Relaxed structures: WTeS on TeO2

In the stack, the two sheets are strained by up to about 3% to share a cell.

The stack (O40S15Te35W15), relaxed in r2SCAN+rVV10:
105
Lattice="11.9328 0 0 0.5762 12.1724 0 0 0 24.4032" pbc="T T F"
O 5.228 0.812 7.007
O 10.702 1.074 6.994
O 0.574 3.247 7.006
O 6.041 3.508 6.989
O 7.848 5.681 7.004
O 1.385 5.943 6.992
O 3.191 8.115 7.007
O 8.66 8.379 6.993
O 10.465 10.55 7.007
O 4.003 10.815 6.994
Te 10.694 2.994 7.549
Te 6.036 5.427 7.547
Te 1.378 7.862 7.549
Te 8.651 10.299 7.549
Te 3.417 0.561 7.554
Te 6.842 1.868 7.558
Te 2.185 4.304 7.565
Te 9.459 6.738 7.563
Te 4.803 9.173 7.562
Te 12.076 11.606 7.565
O 1.081 0.508 8.642
O 8.352 2.947 8.623
O 10.742 4.835 8.648
O 3.698 5.382 8.635
O 6.083 7.268 8.643
O 10.977 7.812 8.639
O 1.421 9.7 8.649
O 6.318 10.247 8.639
O 8.696 12.132 8.647
O 3.461 2.4 8.655
O 3.814 0.033 9.334
O 6.186 1.925 9.338
O 11.09 2.466 9.329
O 1.53 4.359 9.347
O 6.429 4.896 9.326
O 8.804 6.791 9.342
O 1.771 7.33 9.329
O 4.148 9.225 9.342
O 9.045 9.769 9.329
O 11.419 11.66 9.345
Te 0.426 0.565 10.425
Te 3.856 1.877 10.439
Te 7.7 3.003 10.407
Te 11.135 4.309 10.431
Te 3.052 5.441 10.421
Te 6.483 6.746 10.427
Te 10.325 7.872 10.424
Te 1.82 9.176 10.433
Te 5.666 10.305 10.424
Te 9.091 11.609 10.432
O 8.513 1.36 10.941
O 9.313 4.056 10.94
O 4.664 6.506 10.949
O 2.039 1.624 10.974
O 3.865 3.802 10.971
O 11.122 6.226 10.984
O 6.478 8.664 10.979
O 11.938 8.924 10.972
O 1.805 11.093 10.977
O 7.272 11.37 10.966
S 5.361 0.443 14.022
S 8.587 1.251 14.046
S 11.801 2.065 14.025
S 3.094 2.871 14.037
S 6.309 3.687 14.025
S 9.539 4.498 14.042
S 0.823 5.305 14.026
S 4.033 6.114 14.039
S 7.266 6.929 14.029
S 10.484 7.741 14.032
S 1.773 8.553 14.03
S 4.987 9.366 14.024
S 8.219 10.173 14.024
S 11.432 10.99 14.018
S 2.727 11.806 14.029
W 0.307 0.17 15.502
W 3.525 0.984 15.512
W 6.744 1.796 15.507
W 9.965 2.608 15.514
W 1.254 3.417 15.508
W 4.471 4.229 15.511
W 7.696 5.04 15.508
W 10.917 5.853 15.51
W 2.201 6.663 15.511
W 5.421 7.475 15.502
W 8.645 8.287 15.507
W 11.864 9.102 15.502
W 3.151 9.915 15.506
W 6.374 10.722 15.499
W 9.595 11.531 15.509
Te 5.365 0.436 17.403
Te 8.582 1.25 17.409
Te 11.806 2.059 17.404
Te 3.091 2.874 17.41
Te 6.312 3.685 17.405
Te 9.533 4.499 17.411
Te 0.821 5.306 17.407
Te 4.042 6.122 17.407
Te 7.26 6.932 17.402
Te 10.485 7.746 17.404
Te 1.768 8.557 17.403
Te 4.991 9.367 17.399
Te 8.209 10.177 17.403
Te 11.433 10.989 17.403
Te 2.717 11.801 17.408
